Relaxed structures from a DFT study of gaseous Si5H12; name: neopentasilane

They can include metastable forms and fragments. An ion may have rearranged or come apart. Learned potentials proposed many of the starting structures.

The neutral form of Si(SiH3)4 (12 H and 5 Si atoms, singlet), relaxed in ωB97X-D3(BJ):
17
pbc="F F F"
Si 0 0.002 0.001
Si -0.51 -2.22 0.434
H 0.235 -3.11 -0.496
H -1.968 -2.459 0.256
H -0.138 -2.571 1.831
Si -1.172 1.366 1.468
H -0.864 2.797 1.199
H -0.797 1.054 2.873
H -2.636 1.156 1.308
Si 2.279 0.337 0.28
H 3.045 -0.527 -0.659
H 2.682 0.001 1.672
H 2.629 1.758 0.013
Si -0.597 0.518 -2.182
H 0.14 -0.352 -3.137
H -0.271 1.938 -2.484
H -2.057 0.312 -2.379

The cation of Si(SiH3)4 (12 H and 5 Si atoms, charge +1, doublet), relaxed in ωB97X-D3(BJ):
17
pbc="F F F"
Si 0.195 0.208 0.278
Si -0.973 -1.889 -0.058
H -0.636 -2.51 -1.354
H -2.409 -1.602 0.122
H -0.343 -2.589 1.093
Si -1.075 1.513 1.748
H -0.468 2.863 1.749
H -0.978 0.854 3.07
H -2.46 1.515 1.226
Si 2.528 0.053 0.337
H 2.904 -1.05 -0.576
H 2.902 -0.223 1.743
H 3.037 1.362 -0.131
Si -0.491 0.31 -2.042
H 0.531 -0.419 -2.816
H -0.397 1.791 -2.152
H -1.868 -0.187 -2.237

The anion of Si(SiH3)4 (12 H and 5 Si atoms, charge -1, doublet), relaxed in ωB97X-D3(BJ):
17
pbc="F F F"
Si -0.38 -0.176 0.385
Si -0.176 -2.599 0.131
H 0.858 -3.301 -0.726
H -1.483 -3.137 -0.377
H -0.007 -3.227 1.486
Si -1.187 1.962 1.252
H -0.821 3.322 0.693
H -0.81 2.06 2.703
H -2.689 1.964 1.25
Si 1.904 0.191 0.544
H 2.652 -0.112 -0.719
H 2.56 -0.66 1.591
H 2.27 1.604 0.888
Si -0.622 0.41 -1.845
H -0.358 -0.717 -2.799
H 0.291 1.516 -2.28
H -2.001 0.9 -2.177
